Relaxed structures from a DFT study of the aqueous cleavage of the Si-Br bond of SiH(SiH3)2-Br (a cluster model of silicon after a halogen's etch) by F⁻; 3 further explicit waters

They can include metastable forms and fragments. Learned potentials proposed many of the starting structures.

The reactants' complex (1 Br, 1 F, 13 H, 3 O and 3 Si atoms, charge -1, singlet), relaxed in B3LYP-D4 in a continuum of water:
21
pbc="F F F"
Si -1.549 -1.267 -1.396
Si -1.926 0.768 -0.296
Si -0.203 2.351 -0.434
Br -2.43 0.37 1.907
F 0.64 -0.408 0.393
O 2.608 -0.431 -1.297
O 1.639 0.51 2.632
O 0.685 -2.735 1.587
H -1.389 -2.388 -0.44
H -0.371 -1.176 -2.292
H -2.733 -1.576 -2.25
H -3.192 1.375 -0.796
H 0.489 2.53 0.864
H -0.786 3.669 -0.819
H 0.772 1.972 -1.487
H 2.468 0.344 -1.86
H 1.842 -0.412 -0.658
H 1.513 1.47 2.635
H 1.24 0.208 1.773
H 0.633 -1.867 1.104
H 0.05 -3.306 1.13

The products' complex (1 Br, 1 F, 13 H, 3 O and 3 Si atoms, charge -1, singlet), relaxed in B3LYP-D4 in a continuum of water:
21
pbc="F F F"
Si -0.059 2.687 -0.637
Si 1.01 0.611 -0.885
Si 2.928 0.269 0.426
Br -0.124 0.5 2.064
F 1.587 0.639 -2.456
O -0.011 -2.821 1.342
O -2.876 -0.227 0.365
O -2.056 -2.679 -0.593
H 0.104 3.468 -1.899
H 0.546 3.488 0.457
H -1.517 2.543 -0.395
H 0.085 -0.542 -0.921
H 2.879 -1.007 1.182
H 4.12 0.207 -0.472
H 3.148 1.394 1.37
H -0.707 -2.837 0.647
H 0.024 -1.88 1.609
H -2.092 0.055 0.888
H -2.974 0.46 -0.313
H -2.382 -1.785 -0.327
H -1.633 -2.541 -1.454

An intermediate (1 Br, 1 F, 13 H, 3 O and 3 Si atoms, charge -1, singlet), relaxed in B3LYP-D4 in a continuum of water:
21
pbc="F F F"
Si -0.307 1.032 1.486
Si 0.991 -0.464 0.234
Si 3.233 -0.69 0.875
Br 2.089 2.161 -0.664
F 0.326 -1.969 0.678
O -2.634 0.283 -1.447
O -0.63 1.818 -2.669
O -2.275 -2.214 -0.298
H 0.547 1.775 2.449
H -1.308 0.267 2.29
H -1.06 2.001 0.655
H 0.733 -0.515 -1.22
H 4.156 -0.629 -0.287
H 3.617 0.354 1.859
H 3.44 -2.015 1.534
H -3.01 0.836 -0.747
H -2.486 -0.595 -1.02
H -1.266 1.242 -2.189
H 0.138 1.91 -2.069
H -2.901 -2.337 0.432
H -1.393 -2.252 0.121

A reactant or product on its own (1 Br, 7 H and 3 Si atoms, singlet), relaxed in B3LYP-D4 in a continuum of water:
11
pbc="F F F"
Si -1.07 0.109 1.702
Si 0.748 0.381 0.246
Si 0.482 -0.657 -1.841
Br 0.914 2.629 -0.17
H -1.217 -1.329 2.048
H -2.302 0.583 1.023
H -0.848 0.899 2.94
H 2.032 0.007 0.89
H 0.41 -2.129 -1.657
H 1.629 -0.319 -2.721
H -0.778 -0.173 -2.461

A reactant or product on its own (1 F, 7 H and 3 Si atoms, singlet), relaxed in B3LYP-D4 in a continuum of water:
11
pbc="F F F"
F -0.343 1.756 -1.43
Si 0.253 0.349 -0.811
Si -1.535 -1.158 -0.56
Si 1.355 0.847 1.206
H 1.22 -0.153 -1.822
H -0.989 -2.445 -0.057
H -2.519 -0.628 0.42
H -2.216 -1.387 -1.861
H 1.949 -0.409 1.734
H 0.391 1.387 2.2
H 2.435 1.843 0.982
